Relaxed point defects in Al2TeS2 (I41md)

Each is one defect in a periodic cell, named by the atoms that it adds and removes. Nearby atoms may have rearranged, and its site needn't be the most stable one. Unless it was free, the lattice is the bulk crystal's, which may come from another functional.

Zn in place of one Al atom (Al19S20Te10Zn, charge +1), relaxed in r2SCAN+rVV10:
50
Lattice="0 0 -10.0964 10.5919 3.5306 -5.0482 3.5306 -10.5919 -5.0482" pbc="T T T"
Al 10.647 -5.544 -16.78
S 12.332 -7.098 -16.624
S 8.964 -7.074 -16.372
Te 10.763 -3.595 -15.115
Al 12.831 -6.934 -14.439
Al 5.541 -7.064 -14.211
Al 8.558 -0.048 -14.211
Al 8.583 -7.112 -14.142
S 7.105 -8.793 -13.893
S 7.128 -5.379 -13.886
S 7.07 -1.771 -13.911
Te 10.885 -6.473 -12.697
Te 3.544 -7.105 -12.597
Te 10.57 0.14 -12.62
Al 7.045 -2.012 -11.657
Al 7.083 1.947 -11.684
Al 7.085 -9.081 -11.635
Al 7.063 -5.069 -11.631
S 5.355 -3.553 -11.4
S 1.617 -3.47 -11.4
S 8.755 -3.514 -11.374
S 12.39 -3.359 -11.429
Te 12.957 -7.126 -10.62
Te 7.181 -7.078 -10.05
Te 7.081 -0.008 -10.046
Al 12.153 -3.46 -9.201
S 3.73 -8.835 -9.055
Al 2.006 -3.509 -9.143
Al 5.074 -3.544 -9.145
Al 9.033 -3.482 -9.121
S 10.595 1.809 -9.029
S 3.527 -5.22 -8.89
S 10.582 -5.172 -8.904
S 3.553 -1.821 -8.914
S 10.586 -1.801 -8.848
Te 7.051 -3.571 -7.497
Zn 3.482 -8.538 -6.759
Al 10.388 1.369 -6.829
Al 3.583 -1.559 -6.66
Al 3.603 -5.539 -6.624
Al 10.601 -1.59 -6.606
S 8.79 -0.196 -6.388
S 1.881 -0.04 -6.376
S 5.272 -7.088 -6.337
S 5.258 -0.015 -6.328
Te 3.577 -3.526 -5.029
Al 5.486 -0.12 -4.07
Al 1.614 -0.019 -4.116
S 6.977 1.617 -3.825
Te 3.521 -0.087 -2.417

Zn in place of one Al atom (Al19S20Te10Zn, atomic moments summing to 0.6 μB), loosely relaxed in r2SCAN+rVV10:
50
Lattice="0 0 -10.0964 10.5919 3.5306 -5.0482 3.5306 -10.5919 -5.0482" pbc="T T T"
Al 10.619 -5.53 -16.755
S 8.907 -7.052 -16.457
S 12.294 -7.086 -16.503
Te 10.613 -3.544 -15.127
Al 12.649 -7.002 -14.256
Al 8.602 -7.065 -14.202
Al 5.531 -7.041 -14.242
Al 8.578 -0.014 -14.225
S 7.073 -8.759 -13.95
S 7.089 -5.352 -13.933
S 7.063 -1.72 -13.943
Te 3.541 -7.086 -12.61
Te 10.646 -6.896 -12.611
Te 10.594 0.061 -12.611
Al 7.068 -9.061 -11.701
Al 7.069 -5.068 -11.686
Al 7.057 -2.007 -11.689
Al 7.05 1.99 -11.702
S 1.681 -3.526 -11.418
S 5.363 -3.541 -11.42
S 8.764 -3.524 -11.406
S 12.403 -3.472 -11.43
Te 7.08 -7.072 -10.092
Te 13.721 -7.127 -10.136
Te 7.055 -0.007 -10.1
Al 2.021 -3.546 -9.168
Al 5.077 -3.543 -9.163
Al 9.061 -3.519 -9.152
Al 12.149 -3.483 -9.208
S 3.571 -8.87 -8.985
S 3.545 -5.241 -8.908
S 10.613 -5.206 -8.902
S 3.54 -1.831 -8.924
S 10.584 -1.81 -8.89
S 10.591 1.83 -8.94
Te 7.065 -3.541 -7.532
Zn 3.564 -8.622 -6.674
Al 3.545 -1.54 -6.667
Al 10.533 1.465 -6.711
Al 3.56 -5.577 -6.645
Al 10.594 -1.565 -6.643
S 5.281 -7.039 -6.368
S 8.857 -0.069 -6.386
S 1.847 -0.012 -6.408
S 5.239 -0.002 -6.371
Te 3.531 -3.533 -5.071
Al 1.529 0.029 -4.149
Al 5.505 -0.036 -4.112
S 7.033 1.679 -3.859
Te 3.508 -0.026 -2.496
